Relaxed structures: R-3 ScCl3(0001) on P21/m V2O5(001)

2 cells of ScCl3(0001) on 3 of V2O5(001), with [1-210] along [100]; the film is strained by −1.6% and −3.2% in the plane and +1.5% along its normal. The learned potential PET-MAD placed the film on the substrate, for up to three pairs of terminations. DFT then relaxed up to 6 Å on each side of the interface, with the rest of the substrate held and the rest of the film rigid, and the same atoms of each slab alone.

The interface (48 Cl, 90 O, 16 Sc and 36 V atoms), relaxed in r2SCAN+rVV10:
190
Lattice="0 6.2482 0 -10.6471 0 0 0 0 57.6" pbc="T T F"
O -7.982 1.88 6.777
O -4.433 1.88 6.777
O -0.884 1.88 6.777
O -7.987 5.883 8.158
O -4.438 5.883 8.158
O -0.889 5.883 8.158
V -7.984 1.484 8.281
V -4.435 1.484 8.281
V -0.886 1.484 8.281
O -9.762 1.509 8.893
O -6.213 1.509 8.893
O -2.664 1.509 8.893
O -7.988 3.382 9.023
O -4.439 3.382 9.023
O -0.889 3.382 9.023
V -7.988 4.907 9.579
V -4.439 4.907 9.579
V -0.89 4.907 9.579
O -9.762 5.21 10.04
O -6.213 5.21 10.04
O -2.664 5.21 10.04
O -7.989 0.82 10.521
O -4.439 0.82 10.521
O -0.89 0.82 10.521
V -9.764 1.134 10.967
V -6.215 1.134 10.967
V -2.665 1.134 10.967
O -9.762 2.663 11.496
O -6.213 2.663 11.496
O -2.664 2.663 11.496
O -7.988 4.529 11.668
O -4.439 4.529 11.668
O -0.89 4.529 11.668
V -9.763 4.567 12.272
V -6.214 4.567 12.272
V -2.665 4.567 12.272
O -9.76 0.152 12.398
O -6.211 0.152 12.398
O -2.662 0.152 12.398
O -7.985 1.953 13.769
O -4.436 1.953 13.769
O -0.887 1.953 13.769
O -9.76 4.147 13.779
O -6.211 4.147 13.779
O -2.662 4.147 13.779
O -7.985 5.948 15.15
O -4.436 5.948 15.15
O -0.887 5.948 15.15
V -7.985 1.554 15.294
V -4.436 1.554 15.294
V -0.887 1.554 15.294
O -9.76 1.559 15.894
O -6.211 1.559 15.894
O -2.662 1.559 15.894
O -7.985 3.425 16.048
O -4.436 3.425 16.048
O -0.887 3.425 16.048
V -7.985 4.974 16.579
V -4.436 4.974 16.579
V -0.887 4.974 16.579
O -9.76 5.287 17.05
O -6.211 5.287 17.05
O -2.662 5.287 17.05
O -7.985 0.85 17.494
O -4.436 0.85 17.494
O -0.887 0.85 17.494
V -9.76 1.163 17.965
V -6.211 1.163 17.965
V -2.662 1.163 17.965
O -9.76 2.712 18.496
O -6.211 2.712 18.496
O -2.662 2.712 18.496
O -7.985 4.577 18.65
O -4.436 4.577 18.65
O -0.887 4.577 18.65
V -9.76 4.583 19.25
V -6.211 4.583 19.25
V -2.662 4.583 19.25
O -9.76 0.189 19.394
O -6.211 0.189 19.394
O -2.662 0.189 19.394
O -7.985 1.99 20.765
O -4.436 1.99 20.765
O -0.887 1.99 20.765
O -9.76 4.184 20.775
O -6.211 4.184 20.775
O -2.662 4.184 20.775
O -7.984 6.005 22.142
O -4.434 6.005 22.141
O -0.884 6.005 22.142
V -7.985 1.603 22.277
V -4.435 1.602 22.277
V -0.885 1.603 22.277
O -9.758 1.624 22.878
O -6.209 1.624 22.878
O -2.66 1.625 22.878
O -7.984 3.495 23.034
O -4.434 3.495 23.032
O -0.884 3.495 23.034
V -7.983 5.03 23.567
V -4.434 5.029 23.566
V -0.885 5.03 23.567
O -9.758 5.347 24.035
O -6.208 5.347 24.033
O -2.659 5.347 24.033
O -7.983 0.926 24.491
O -4.434 0.928 24.49
O -0.885 0.926 24.491
V -9.758 1.231 24.96
V -6.208 1.236 24.957
V -2.659 1.236 24.957
O -9.758 2.767 25.497
O -6.209 2.77 25.498
O -2.659 2.77 25.499
O -7.982 4.646 25.642
O -4.434 4.647 25.636
O -0.885 4.646 25.642
V -9.756 4.662 26.242
V -6.206 4.668 26.242
V -2.66 4.668 26.242
O -9.757 0.267 26.391
O -6.207 0.271 26.387
O -2.66 0.271 26.387
O -9.755 4.233 27.739
O -2.671 4.25 27.741
O -6.193 4.25 27.741
Cl -9.75 0.019 30.135
Cl -6.289 0.165 30.111
Cl -2.561 0.165 30.11
Cl -4.427 3.098 30.122
Cl -7.932 3.261 30.167
Cl -0.919 3.264 30.167
Sc -6.211 2.18 31.564
Sc -2.641 2.18 31.56
Sc -7.964 5.307 31.557
Sc -0.887 5.308 31.56
Cl -7.896 1.077 32.995
Cl -0.959 1.08 32.998
Cl -4.424 1.234 32.99
Cl -6.262 4.215 32.98
Cl -2.593 4.214 32.977
Cl -9.748 4.385 33.003
Cl -6.109 0.157 36.035
Cl -7.992 3.082 36.035
Cl -0.786 3.281 36.035
Cl -2.669 6.206 36.035
Cl -9.833 0.139 36.051
Cl -4.509 3.263 36.051
Sc -9.769 2.164 37.484
Sc -6.201 2.167 37.482
Sc -4.446 5.288 37.484
Sc -0.877 5.291 37.482
Cl -4.534 1.052 38.93
Cl -0.813 1.068 38.914
Cl -7.978 1.245 38.928
Cl -9.857 4.176 38.93
Cl -6.137 4.192 38.914
Cl -2.655 4.369 38.928
Cl -2.735 0.139 42.007
Cl -9.658 0.157 41.991
Cl -0.894 3.082 41.991
Cl -8.058 3.263 42.007
Cl -4.335 3.281 41.991
Cl -6.218 6.206 41.991
Sc -9.75 2.167 43.438
Sc -2.671 2.164 43.44
Sc -7.995 5.288 43.44
Sc -4.426 5.291 43.438
Cl -8.083 1.052 44.887
Cl -4.362 1.068 44.871
Cl -0.88 1.245 44.885
Cl -9.686 4.192 44.871
Cl -2.759 4.176 44.887
Cl -6.204 4.369 44.885
Cl -6.293 0.128 47.961
Cl -2.59 0.126 47.959
Cl -4.446 3.08 47.955
Cl -7.914 3.25 47.959
Cl -0.97 3.252 47.961
Cl -9.769 6.204 47.955
Sc -6.232 2.149 49.391
Sc -2.661 2.148 49.392
Sc -7.984 5.272 49.392
Sc -0.908 5.273 49.391
Cl -7.91 1.044 50.827
Cl -0.975 1.046 50.825
Cl -4.444 1.222 50.831
Cl -6.298 4.17 50.825
Cl -2.586 4.168 50.827
Cl -9.768 4.346 50.831

The strained slab of R-3 ScCl3(0001) alone (48 Cl and 16 Sc atoms), relaxed in r2SCAN+rVV10:
64
Lattice="0 6.2482 0 -10.6471 0 0 0 0 34.56" pbc="T T F"
Cl -6.278 0.175 6.924
Cl -2.565 0.174 6.926
Cl -4.424 3.12 6.918
Cl -7.888 3.298 6.926
Cl -0.955 3.299 6.924
Cl -9.747 6.244 6.918
Sc -6.208 2.194 8.362
Sc -2.638 2.196 8.36
Sc -7.961 5.32 8.36
Sc -0.885 5.319 8.362
Cl -7.896 1.091 9.79
Cl -0.952 1.094 9.791
Cl -4.421 1.262 9.796
Cl -6.275 4.218 9.791
Cl -2.573 4.215 9.79
Cl -9.744 4.386 9.796
Cl -6.107 0.172 12.846
Cl -7.99 3.097 12.845
Cl -0.784 3.296 12.846
Cl -2.667 6.221 12.845
Cl -9.831 0.154 12.862
Cl -4.507 3.278 12.862
Sc -9.768 2.179 14.295
Sc -6.199 2.182 14.292
Sc -4.444 5.303 14.295
Sc -0.875 5.306 14.292
Cl -4.532 1.067 15.741
Cl -0.811 1.083 15.725
Cl -7.976 1.26 15.739
Cl -9.855 4.191 15.741
Cl -6.135 4.207 15.725
Cl -2.653 4.384 15.739
Cl -9.656 0.172 18.802
Cl -2.733 0.154 18.818
Cl -0.892 3.097 18.802
Cl -8.056 3.278 18.818
Cl -4.333 3.296 18.802
Cl -6.216 6.221 18.802
Sc -9.748 2.182 20.248
Sc -4.424 5.306 20.248
Sc -2.669 2.179 20.251
Sc -7.993 5.303 20.251
Cl -8.081 1.067 21.697
Cl -4.36 1.083 21.681
Cl -0.878 1.26 21.695
Cl -9.684 4.207 21.681
Cl -2.757 4.191 21.697
Cl -6.202 4.384 21.695
Cl -6.291 0.143 24.772
Cl -2.588 0.141 24.77
Cl -4.444 3.095 24.766
Cl -7.912 3.265 24.77
Cl -0.968 3.267 24.772
Cl -9.767 6.219 24.766
Sc -6.23 2.164 26.201
Sc -2.659 2.163 26.202
Sc -7.982 5.287 26.202
Sc -0.906 5.288 26.201
Cl -7.908 1.059 27.637
Cl -0.973 1.061 27.636
Cl -4.442 1.237 27.641
Cl -6.296 4.185 27.636
Cl -2.584 4.183 27.637
Cl -9.766 4.361 27.641
